Relaxed point defects in Y2O3 (Pnma)

Each is one defect in a periodic cell, named by the atoms that it adds and removes. Nearby atoms may have rearranged, and its site needn't be the most stable one. Unless it was free, the lattice is the bulk crystal's, which may come from another functional.

One interstitial Se atom (O72SeY48, charge +3, atomic moments summing to 0.9 μB), loosely relaxed in r2SCAN:
121
Lattice="5.9752 -9.9441 0 5.9752 9.9441 0 0 0 12.9259" pbc="T T T"
Se 6.704 -2.486 0.238
Y 10.439 -0.779 0.677
Y 4.43 2.489 0.665
Y 10.405 2.48 0.665
Y 4.464 5.748 0.677
O 6.792 -7.449 0.839
O 6.646 -4.272 0.768
Y 4.197 -4.211 0.76
O 0.802 -0.847 0.821
Y 4.197 -0.763 0.76
O 6.647 -0.702 0.768
O 6.792 2.473 0.84
O 6.777 5.817 0.822
O 8.953 -2.488 1.015
O 9.093 0.805 1.398
O 3.117 4.164 1.395
O 3.057 -2.487 1.467
O 3.07 0.894 1.459
O 9.045 4.075 1.457
Y 7.044 -5.849 2.599
Y 1.061 0.835 2.621
Y 7.044 0.874 2.6
Y 7.037 4.135 2.621
Y 6.996 7.457 2.575
O 5.192 -7.466 2.848
O 11.134 -0.871 2.84
O 5.192 2.493 2.848
O 5.158 5.839 2.84
O 5.154 -4.129 2.866
Y 6.921 -2.488 2.949
O 5.154 -0.847 2.866
O 8.187 -4.134 3.641
O 8.188 -0.842 3.64
O 2.207 2.5 3.648
O 8.182 2.47 3.648
O 2.183 -0.842 3.652
O 8.159 5.812 3.652
Y 3.946 -2.487 3.938
Y 4.069 0.839 3.949
Y 10.028 0.827 3.912
Y 4.054 4.143 3.912
Y 4.067 -5.813 3.951
Y 10.068 -2.487 4.022
O 6.132 -9.126 5.044
O 6.14 0.817 5.047
O 6.13 4.151 5.045
O 6.137 -5.792 5.05
O 6.151 -2.487 5.069
O 6.097 7.457 5.148
O 3.813 -4.129 5.663
O 3.813 -0.844 5.662
O 9.794 -0.828 5.669
O 3.815 2.466 5.652
O 9.791 2.503 5.652
O 3.818 5.798 5.669
Y 7.402 -7.461 5.831
Y 1.435 -0.829 5.839
Y 7.402 2.487 5.831
Y 7.41 5.798 5.839
Y 7.432 -4.166 5.856
Y 7.433 -0.809 5.856
Y 4.561 -5.794 7.124
Y 4.568 -2.487 7.133
Y 4.56 0.818 7.124
Y 10.532 0.855 7.089
Y 4.558 4.114 7.089
Y 4.544 7.456 7.166
O 8.147 -5.804 7.27
O 2.185 -2.488 7.326
O 8.177 -2.487 7.31
O 2.174 0.81 7.296
O 8.146 0.828 7.27
O 8.15 4.159 7.297
O 5.875 -7.445 7.812
O 5.869 -4.14 7.844
O 5.87 -0.835 7.843
O 5.875 2.469 7.812
O 5.802 5.793 7.933
O 5.802 9.12 7.934
Y 7.864 -4.229 8.968
Y 1.989 -0.849 9.027
Y 7.864 -0.747 8.967
Y 1.914 2.446 9.017
Y 7.889 2.523 9.017
Y 7.965 5.817 9.029
O 9.783 0.944 9.22
O 3.808 4.026 9.221
O 3.789 -5.731 9.315
O 3.789 0.756 9.314
O 3.826 -2.487 9.36
O 9.712 -2.487 9.42
O 6.716 -5.836 10.084
O 0.821 0.8 10.096
O 6.715 0.861 10.084
O 6.797 4.169 10.096
O 6.8 7.457 10.109
O 6.826 -2.487 10.174
Y 11.007 -0.693 10.225
Y 5.033 5.661 10.225
Y 4.879 -7.412 10.385
Y 4.936 -4.173 10.417
Y 4.935 -0.802 10.417
Y 4.878 2.437 10.385
O 8.956 -4.525 11.314
O 8.955 -0.449 11.314
Y 8.732 -2.487 11.537
O 2.827 2.444 11.515
O 8.802 2.525 11.515
O 2.887 -4.113 11.637
O 2.886 -0.862 11.637
O 5.018 7.457 12.043
O 5.116 -5.798 12.134
O 5.116 0.822 12.133
O 11.177 0.863 12.128
O 5.203 4.105 12.128
Y 7.519 -5.867 12.24
Y 7.518 0.892 12.24
Y 1.508 -2.488 12.266
O 5.11 -2.487 12.321
Y 1.539 0.828 12.297
Y 7.515 4.141 12.297

One interstitial Se atom (O72SeY48, charge +5, atomic moments summing to 0.9 μB), loosely relaxed in r2SCAN:
121
Lattice="5.9752 -9.9441 0 5.9752 9.9441 0 0 0 12.9259" pbc="T T T"
Y 10.888 -0.83 0.299
Y 4.473 -7.389 0.594
Y 4.416 -4.148 0.633
Y 4.416 2.489 0.633
Y 4.472 5.73 0.594
Y 4.232 -0.829 0.71
O 6.81 -7.467 0.799
O 1.022 -0.829 0.762
O 6.81 5.807 0.799
O 6.776 -4.166 0.857
O 6.776 2.507 0.857
O 7.06 -0.829 1.073
O 3.098 -2.542 1.417
O 3.099 0.883 1.419
O 9.111 4.133 1.383
O 3.136 4.152 1.383
O 8.914 -2.617 1.532
O 8.915 0.959 1.533
Se 8.701 -0.829 1.624
Y 7.07 -5.892 2.548
Y 1.072 0.841 2.513
Y 7.069 4.234 2.549
Y 7.047 7.444 2.512
O 11.022 -0.83 2.63
O 5.193 -7.471 2.806
O 5.123 -4.154 2.849
Y 6.788 -2.742 2.765
O 5.134 -0.83 2.8
Y 6.788 1.083 2.766
O 5.123 2.495 2.85
O 5.193 5.812 2.806
O 8.271 -0.83 3.319
O 2.149 -0.83 3.623
O 2.183 2.435 3.639
O 8.158 5.85 3.639
O 8.158 -4.213 3.659
O 8.158 2.555 3.66
Y 4.056 -5.782 3.914
Y 3.94 -2.469 3.933
Y 3.94 0.81 3.933
Y 4.056 4.123 3.915
Y 10.094 -2.575 3.994
Y 10.094 0.916 3.994
O 6.186 -2.486 4.956
O 6.186 0.827 4.956
O 6.067 -9.14 5.077
O 6.09 -5.815 5.082
O 6.091 4.156 5.081
O 6.067 7.48 5.078
O 3.807 -4.111 5.638
O 3.804 -0.83 5.625
O 9.654 -0.829 5.555
O 3.807 2.453 5.638
O 9.778 2.483 5.653
O 3.802 5.802 5.653
Y 7.381 -7.468 5.816
Y 7.403 -4.177 5.845
Y 1.404 -0.829 5.834
Y 7.403 2.518 5.845
Y 7.381 5.809 5.817
Y 7.338 -0.83 5.9
Y 4.538 -5.793 7.107
Y 4.519 -2.495 7.131
Y 4.519 0.835 7.131
Y 10.474 0.838 7.127
Y 4.538 4.134 7.108
Y 4.499 7.447 7.127
O 8.125 -5.825 7.273
O 2.151 -2.475 7.276
O 8.128 -2.504 7.289
O 2.151 0.816 7.276
O 8.128 0.845 7.289
O 8.125 4.165 7.273
O 5.888 -0.83 7.734
O 5.779 -7.474 7.898
O 5.821 -4.138 7.876
O 5.82 2.479 7.876
O 5.779 5.815 7.898
O 5.765 9.115 7.889
Y 7.877 -4.159 9.021
Y 2.006 -0.83 9.007
Y 7.859 -0.83 8.97
Y 1.906 2.488 8.991
Y 7.876 2.499 9.021
Y 7.882 5.797 8.991
O 3.753 -5.804 9.291
O 3.792 -2.464 9.306
O 9.712 -2.443 9.327
O 3.791 0.805 9.306
O 9.712 0.784 9.327
O 3.753 4.145 9.291
O 6.758 -5.807 10.094
O 6.765 -2.463 10.113
Y 11.001 -0.83 10.132
O 0.824 0.808 10.052
O 6.765 0.804 10.113
O 6.759 4.148 10.093
O 6.799 7.477 10.052
Y 4.915 -7.448 10.307
Y 4.897 -4.168 10.323
Y 4.897 2.508 10.324
Y 4.914 5.788 10.307
Y 4.923 -0.83 10.448
O 2.913 -4.163 11.537
O 2.897 -0.829 11.535
O 2.913 2.503 11.538
O 8.842 -4.139 11.571
O 8.843 2.479 11.572
O 8.865 -0.829 12.016
O 5.174 -5.805 12.109
O 11.22 0.896 12.058
O 5.173 4.146 12.109
O 5.244 7.388 12.058
Y 7.496 -2.574 12.234
Y 1.647 -2.525 12.194
O 5.206 -2.403 12.225
O 5.206 0.744 12.225
Y 1.647 0.866 12.193
Y 7.496 0.915 12.234
Y 7.544 -5.815 12.273
Y 7.544 4.155 12.274
